Relaxed structures: Fm-3m Al(100) on P4/nmm NaMgAs(001)

5 cells of Al(100) on 2 of NaMgAs(001), with [031] along [110]; the film is strained by −1.8% and −1.8% in the plane and +2.2% along its normal. The learned potential PET-MAD placed the film on the substrate, for up to three pairs of terminations. DFT then relaxed up to 6 Å on each side of the interface, with the rest of the substrate held and the rest of the film rigid, and the same atoms of each slab alone.

The interface (Al30As12Mg12Na12), relaxed in r2SCAN+rVV10:
66
Lattice="4.3654 4.3654 0 -4.3654 4.3654 0 0 0 46.08" pbc="T T F"
Na -0.007 2.186 6.998
Na -0.007 6.552 6.998
As -2.193 4.369 7.919
As 2.172 4.369 7.919
Mg 2.173 2.184 9.478
Mg -0.012 4.365 9.476
Mg 4.353 4.365 9.476
Mg 2.173 6.549 9.478
As -0.008 2.185 11.006
As -0.008 6.55 11.006
Na -2.183 4.365 12.021
Na 2.183 4.365 12.021
Na 0 2.183 13.929
Na 0 6.548 13.929
As -2.183 4.365 14.974
As 2.183 4.365 14.974
Mg 0 0 16.517
Mg -2.183 2.183 16.517
Mg 2.183 2.183 16.517
Mg 0 4.365 16.517
As 0 2.183 18.06
As 0 6.548 18.06
Na -2.183 4.365 19.105
Na 2.183 4.365 19.105
Na 0 2.183 21.013
Na 0 6.548 21.013
As -2.176 4.366 22.05
As 2.191 4.366 22.051
Mg 0.008 4.398 23.584
Mg -2.143 6.548 23.585
Mg 2.157 6.548 23.586
Mg 0.008 8.699 23.587
As 0.008 2.184 25.14
As 0.008 6.548 25.121
Na -2.159 4.368 26.162
Na 2.196 4.364 26.163
Al 0.014 2.189 27.777
Al -2.462 2.927 28.9
Al 3.648 4.079 28.9
Al 0.749 4.67 28.898
Al -1.871 5.826 28.897
Al 1.754 3.075 30.943
Al -0.864 3.93 30.944
Al -3.467 4.822 30.943
Al 2.646 5.678 30.944
Al 0.018 6.558 30.892
Al 0.018 2.193 32.951
Al -2.619 3.07 32.961
Al 3.507 3.921 32.961
Al 0.895 4.83 32.961
Al -1.71 5.682 32.961
Al 1.764 3.067 34.987
Al -0.855 3.94 34.987
Al -3.474 4.813 34.987
Al 2.637 5.686 34.987
Al 0.018 6.559 34.987
Al 0.017 2.193 37.033
Al -2.603 3.067 37.033
Al 3.509 3.94 37.033
Al 0.89 4.813 37.033
Al -1.729 5.686 37.033
Al 1.764 3.065 39.09
Al -0.855 3.938 39.09
Al -3.475 4.811 39.09
Al 2.637 5.684 39.09
Al 0.018 6.557 39.09

The strained slab of Fm-3m Al(100) alone (Al30), relaxed in r2SCAN+rVV10:
30
Lattice="4.3654 4.3654 0 -4.3654 4.3654 0 0 0 24" pbc="T T F"
Al 0.022 2.195 7.005
Al -2.597 3.068 7.005
Al 3.514 3.941 7.005
Al 0.895 4.814 7.005
Al -1.724 5.687 7.005
Al 1.768 3.068 9.02
Al -0.851 3.941 9.02
Al -3.47 4.814 9.02
Al 2.641 5.687 9.02
Al 0.022 6.56 9.02
Al 0.022 2.195 11.02
Al -2.598 3.068 11.02
Al 3.514 3.941 11.02
Al 0.895 4.814 11.02
Al -1.725 5.687 11.02
Al 1.768 3.068 13.02
Al -0.852 3.941 13.02
Al -3.471 4.814 13.02
Al 2.641 5.687 13.02
Al 0.022 6.56 13.02
Al 0.02 2.195 15.066
Al -2.599 3.068 15.066
Al 3.512 3.941 15.066
Al 0.893 4.814 15.066
Al -1.726 5.687 15.066
Al 1.767 3.066 17.124
Al -0.852 3.939 17.124
Al -3.471 4.812 17.124
Al 2.64 5.685 17.124
Al 0.021 6.558 17.124
